Relaxed structures: Fm-3m KI(110) on R-3c IrF3(10-14)

1 cell of KI(110) on 1 of IrF3(10-14), with [1-10] along [1-210]; the film is strained by +3.2% and −1.4% in the plane and +0.6% along its normal. The learned potential PET-MAD placed the film on the substrate, for up to three pairs of terminations. DFT then relaxed up to 6 Å on each side of the interface, with the rest of the substrate held and the rest of the film rigid, and the same atoms of each slab alone.

The interface (42 F, 8 I, 14 Ir and 8 K atoms), relaxed in r2SCAN+rVV10:
72
Lattice="4.8882 0 0 0 7.2403 0 0 0 51.2" pbc="T T F"
F 0.384 5.361 6.847
F 4.47 1.744 6.85
F 0.892 0.145 8.623
F 3.981 3.764 8.633
Ir 4.884 1.946 8.67
Ir 4.88 5.565 8.672
F 3.294 1.272 9.677
F 1.597 4.901 9.676
F 0.8 2.373 10.55
F 4.088 5.992 10.552
F 3.306 3.479 11.449
F 1.58 7.099 11.447
Ir 2.45 1.666 11.461
Ir 2.436 5.286 11.462
F 4.091 0.898 12.332
F 0.796 4.516 12.332
F 1.655 2.024 13.276
F 3.234 5.644 13.276
Ir 0 1.28 14.132
F 4.023 3.09 14.132
Ir 0 4.9 14.132
F 0.865 6.71 14.132
F 3.234 0.536 14.988
F 1.655 4.156 14.988
F 0.789 1.704 15.927
F 4.099 5.324 15.927
Ir 2.444 0.96 16.783
F 3.309 2.77 16.783
Ir 2.444 4.58 16.783
F 1.579 6.39 16.783
F 4.099 0.216 17.64
F 0.789 3.836 17.64
F 1.655 1.384 18.578
F 3.234 5.004 18.578
Ir 0 0.64 19.434
F 4.023 2.45 19.434
Ir 0 4.26 19.434
F 0.865 6.07 19.434
F 1.655 3.516 20.291
F 3.234 7.136 20.291
F 0.8 1.077 21.217
F 4.067 4.67 21.223
F 3.286 2.146 22.026
Ir 2.439 0.323 22.079
Ir 2.413 3.96 22.118
F 1.547 5.768 22.149
F 0.756 3.302 23.085
F 4.011 6.766 23.059
F 1.604 0.816 23.791
F 3.199 4.478 23.898
F 3.847 1.927 24.559
Ir 4.84 0.209 24.803
Ir 4.771 3.651 24.905
F 0.747 5.545 24.996
F 3.304 6.869 25.855
I 1.22 1.915 26.449
F 3.788 3.985 26.616
K 1.823 5.513 27.227
K 4.019 2.731 29.184
I 4.189 6.409 29.482
I 1.7 2.795 31.82
K 1.7 6.415 31.82
K 4.144 2.795 34.314
I 4.144 6.415 34.314
I 1.7 2.795 36.808
K 1.7 6.415 36.808
K 4.144 2.795 39.302
I 4.144 6.415 39.302
I 1.699 2.796 41.796
K 1.704 6.418 41.838
K 4.144 2.793 44.159
I 4.149 6.415 44.262

The strained slab of Fm-3m KI(110) alone (8 I and 8 K atoms), relaxed in r2SCAN+rVV10:
16
Lattice="4.8882 0 0 0 7.2403 0 0 0 30.72" pbc="T T F"
I 1.75 2.703 6.66
K 1.748 6.319 6.762
K 4.192 2.701 9.083
I 4.19 6.323 9.125
I 1.747 2.703 11.618
K 1.747 6.323 11.618
K 4.191 2.703 14.112
I 4.191 6.323 14.112
I 1.747 2.703 16.606
K 1.747 6.323 16.606
K 4.191 2.703 19.1
I 4.191 6.323 19.1
I 1.745 2.703 21.594
K 1.751 6.325 21.635
K 4.19 2.7 23.957
I 4.196 6.322 24.06

The interface (42 F, 8 I, 14 Ir and 8 K atoms), relaxed in r2SCAN+rVV10:
72
Lattice="4.8882 0 0 0 7.2403 0 0 0 51.2" pbc="T T F"
F 0.824 5.048 6.699
F 3.458 6.458 7.393
F 0.859 0.142 8.297
Ir 4.85 1.953 8.345
F 3.98 3.789 8.259
Ir 4.877 5.587 8.308
F 3.122 1.358 9.126
F 1.615 4.792 9.249
F 0.802 2.412 10.109
F 4.02 6.077 10.101
Ir 2.428 1.655 10.998
F 3.307 3.461 11.009
Ir 2.432 5.265 11.011
F 1.56 7.078 11.002
F 4.084 0.905 11.875
F 0.795 4.486 11.884
F 1.655 2.024 12.823
F 3.234 5.644 12.823
Ir 0 1.28 13.68
F 4.023 3.09 13.68
Ir 0 4.9 13.68
F 0.865 6.71 13.68
F 3.234 0.536 14.536
F 1.655 4.156 14.536
F 0.789 1.704 15.475
F 4.099 5.324 15.475
Ir 2.444 0.96 16.331
F 3.309 2.77 16.331
Ir 2.444 4.58 16.331
F 1.579 6.39 16.331
F 4.099 0.216 17.187
F 0.789 3.836 17.187
F 1.655 1.384 18.126
F 3.234 5.004 18.126
Ir 0 0.64 18.982
F 4.023 2.45 18.982
Ir 0 4.26 18.982
F 0.865 6.07 18.982
F 1.655 3.516 19.839
F 3.234 7.136 19.839
F 0.797 1.028 20.779
F 4.095 4.687 20.779
Ir 2.453 0.288 21.648
Ir 2.439 3.925 21.641
F 1.58 5.731 21.62
F 3.304 2.105 21.652
F 0.783 3.149 22.448
F 4.117 6.85 22.528
F 3.217 4.409 23.421
F 1.73 0.622 23.474
F 4.042 1.798 24.344
Ir 0.004 3.611 24.258
F 0.904 5.407 24.289
Ir 0.051 0.003 24.39
F 1.607 2.856 25.034
F 4.199 4.045 26.048
I 1.083 0.282 26.76
K 1.802 4.122 27.104
K 3.925 0.462 29.585
I 4.064 4.072 29.703
I 1.56 0.466 32.094
K 1.56 4.086 32.094
K 4.004 0.466 34.588
I 4.004 4.086 34.588
I 1.56 0.466 37.082
K 1.56 4.086 37.082
K 4.004 0.466 39.576
I 4.004 4.086 39.576
I 1.559 0.466 42.07
K 1.564 4.088 42.111
K 4.004 0.464 44.433
I 4.009 4.086 44.536

The interface (42 F, 8 I, 14 Ir and 8 K atoms), relaxed in r2SCAN+rVV10:
72
Lattice="4.8882 0 0 0 7.2403 0 0 0 50.4" pbc="T T F"
F 3.616 6.505 6.546
F 1.271 2.891 6.553
F 0.888 0.326 7.677
F 3.998 3.947 7.673
Ir 0.012 2.15 7.77
Ir 4.872 5.771 7.769
F 3.28 1.281 8.699
F 1.603 4.904 8.703
F 0.76 2.381 9.599
F 4.125 6.006 9.596
Ir 2.437 1.646 10.474
F 3.308 3.455 10.463
Ir 2.449 5.267 10.474
F 1.577 7.075 10.459
F 4.084 0.902 11.353
F 0.804 4.521 11.353
F 1.655 2.024 12.3
F 3.234 5.644 12.3
Ir 0 1.28 13.157
F 4.023 3.09 13.157
Ir 0 4.9 13.157
F 0.865 6.71 13.157
F 3.234 0.536 14.013
F 1.655 4.156 14.013
F 0.789 1.704 14.951
F 4.099 5.324 14.951
Ir 2.444 0.96 15.808
F 3.309 2.77 15.808
Ir 2.444 4.58 15.808
F 1.579 6.39 15.808
F 4.099 0.216 16.664
F 0.789 3.836 16.664
F 1.655 1.384 17.603
F 3.234 5.004 17.603
Ir 0 0.64 18.459
F 4.023 2.45 18.459
Ir 0 4.26 18.459
F 0.865 6.07 18.459
F 1.655 3.516 19.316
F 3.234 7.136 19.316
F 0.805 1.045 20.251
F 4.085 4.673 20.254
Ir 2.453 0.305 21.114
F 3.315 2.113 21.127
Ir 2.438 3.921 21.141
F 1.578 5.736 21.134
F 4.114 6.819 21.923
F 0.804 3.163 22.036
F 1.674 0.683 22.889
F 3.254 4.382 22.912
Ir 4.88 7.152 23.718
F 3.987 1.73 23.829
F 0.855 5.347 23.83
Ir 4.845 3.552 23.895
F 3.249 6.546 24.591
F 1.407 2.6 24.811
K 2.776 1.041 26.264
I 3.936 4.141 26.284
I 0.784 0.508 28.911
K 1.138 4.161 28.89
K 3.401 0.522 31.395
I 3.401 4.142 31.395
I 0.956 0.522 33.889
K 0.956 4.142 33.889
K 3.401 0.522 36.383
I 3.401 4.142 36.383
I 0.956 0.522 38.877
K 0.956 4.142 38.877
K 3.405 0.524 41.412
I 3.399 4.142 41.37
K 0.956 4.14 43.734
I 0.962 0.521 43.837
